Relaxed surfaces of Ti2Au (I4/mmm)

Miller indices refer to the conventional cell with roughly a = 3.0 Å, c = 11.5 Å. A slab's termination, or an adsorbate's site, needn't be the most stable one. Unless it was free, the lattice is the bulk crystal's, which may come from another functional.

A (001) slab (6 Au and 12 Ti atoms), relaxed in r2SCAN:
18
Lattice="3.0187 0 0 0 6.0375 0 0 0 31.4749" pbc="T T F"
Au 0 6.035 7.531
Ti 1.509 1.528 9.238
Ti 1.509 4.509 9.243
Ti 0 0.003 11.058
Ti 0 3.015 11.053
Au 1.509 4.526 12.943
Au 1.509 1.511 12.956
Ti 0 3.022 14.82
Ti 0 6.034 14.816
Ti 1.509 1.506 16.655
Ti 1.509 4.532 16.659
Au 0 0.002 18.532
Au 0 3.017 18.518
Ti 1.509 1.513 20.422
Ti 1.509 4.526 20.417
Ti 0 0.019 22.232
Ti 0 3 22.237
Au 1.509 4.531 23.944

A (001) slab (3 Au and 6 Ti atoms), relaxed in r2SCAN with the first 3 atoms held:
9
Lattice="3.0187 0 0 0 3.0187 0 0 0 29.597" pbc="T T F"
Ti 1.509 1.509 12.942
Ti 0 0 14.777
Au 1.509 1.509 16.655
Ti 0 0 7.415
Ti 1.509 1.509 9.172
Au 0 0 11.056
Ti 0 0 18.554
Ti 1.509 1.509 20.413
Au 0 0 22.143

A (103) slab (7 Au and 14 Ti atoms), relaxed in r2SCAN:
21
Lattice="3.0187 0 0 -1.5094 7.1952 0 0 0 28.7936" pbc="T T F"
Ti 0 3.063 7.321
Ti 1.509 0.695 7.481
Au 1.509 5.517 7.464
Au 1.509 3.217 9.58
Ti 0 5.736 9.722
Ti 0 0.924 9.783
Ti 0 3.948 11.97
Ti 1.509 6.331 12.033
Au 1.509 1.634 12.167
Ti 1.509 4.374 14.311
Au 0 6.791 14.397
Ti 0 2.014 14.482
Au 0 4.754 16.626
Ti 0 0.057 16.76
Ti 1.509 2.44 16.823
Ti 1.509 5.463 19.01
Ti 1.509 0.651 19.072
Au 0 3.17 19.213
Au 0 0.87 21.33
Ti 0 5.693 21.313
Ti 1.509 3.324 21.472

A (105) slab (18 Au and 36 Ti atoms), relaxed in r2SCAN:
54
Lattice="3.0187 0 0 0 18.7853 0 0 0 30.8741" pbc="T T F"
Au 0 0.431 7.369
Ti 1.509 2.577 8.197
Ti 0 11.973 8.228
Ti 1.509 14.199 8.544
Ti 0 4.861 8.553
Au 1.509 7.126 9.325
Au 0 16.475 9.307
Ti 0 9.375 9.642
Ti 1.509 18.758 9.605
Ti 0 2.218 10.484
Ti 1.509 11.592 10.467
Au 1.509 4.485 10.79
Au 0 13.865 10.804
Ti 0 6.889 11.613
Ti 1.509 16.27 11.599
Ti 1.509 9.225 12.03
Ti 0 18.609 12.019
Au 1.509 2.249 12.92
Au 0 11.637 12.92
Ti 0 4.532 13.264
Ti 1.509 13.922 13.266
Ti 1.509 6.79 14.006
Ti 0 16.183 13.995
Au 0 9.092 14.402
Au 1.509 18.485 14.391
Ti 0 2.01 15.241
Ti 1.509 11.402 15.24
Ti 1.509 4.339 15.633
Ti 0 13.731 15.634
Au 0 6.649 16.483
Au 1.509 16.042 16.472
Ti 1.509 8.95 16.879
Ti 0 18.344 16.868
Ti 1.509 1.816 17.61
Ti 0 11.211 17.608
Au 0 4.099 17.954
Au 1.509 13.497 17.954
Ti 0 15.908 18.844
Ti 1.509 6.525 18.855
Ti 0 8.863 19.275
Ti 1.509 18.245 19.261
Au 0 1.864 20.084
Au 1.509 11.269 20.071
Ti 1.509 4.13 20.391
Ti 0 13.541 20.407
Ti 1.509 15.759 21.233
Ti 0 6.375 21.269
Au 0 18.007 21.549
Au 1.509 8.658 21.567
Ti 1.509 1.487 22.321
Ti 0 10.934 22.33
Ti 1.509 13.16 22.646
Ti 0 3.771 22.677
Au 1.509 5.917 23.505

A (107) slab (10 Au and 20 Ti atoms), relaxed in r2SCAN:
30
Lattice="3.0187 0 0 -1.5094 11.954 0 0 0 28.3251" pbc="T T F"
Ti 0 3.583 7.693
Au 0 10.757 7.848
Ti 1.509 5.733 8.327
Ti 0 0.887 8.773
Au 0 7.95 9.236
Ti 1.509 2.943 9.883
Ti 1.509 10.154 10.053
Au 0 5.147 10.549
Ti 1.509 0.374 11.104
Ti 1.509 7.422 11.486
Au 0 2.635 12.306
Ti 0 9.629 12.39
Ti 1.509 4.849 13.011
Au 1.509 11.793 13.47
Ti 0 7.068 13.828
Ti 1.509 2.008 14.498
Au 1.509 9.237 14.855
Ti 0 4.226 15.314
Ti 0 11.4 15.935
Au 1.509 6.441 16.019
Ti 0 1.654 16.839
Ti 0 8.702 17.221
Au 1.509 3.929 17.776
Ti 1.509 10.876 18.272
Ti 0 6.133 18.442
Au 1.509 1.126 19.089
Ti 1.509 8.189 19.552
Ti 0 3.342 19.998
Au 0 10.272 20.477
Ti 1.509 5.493 20.632
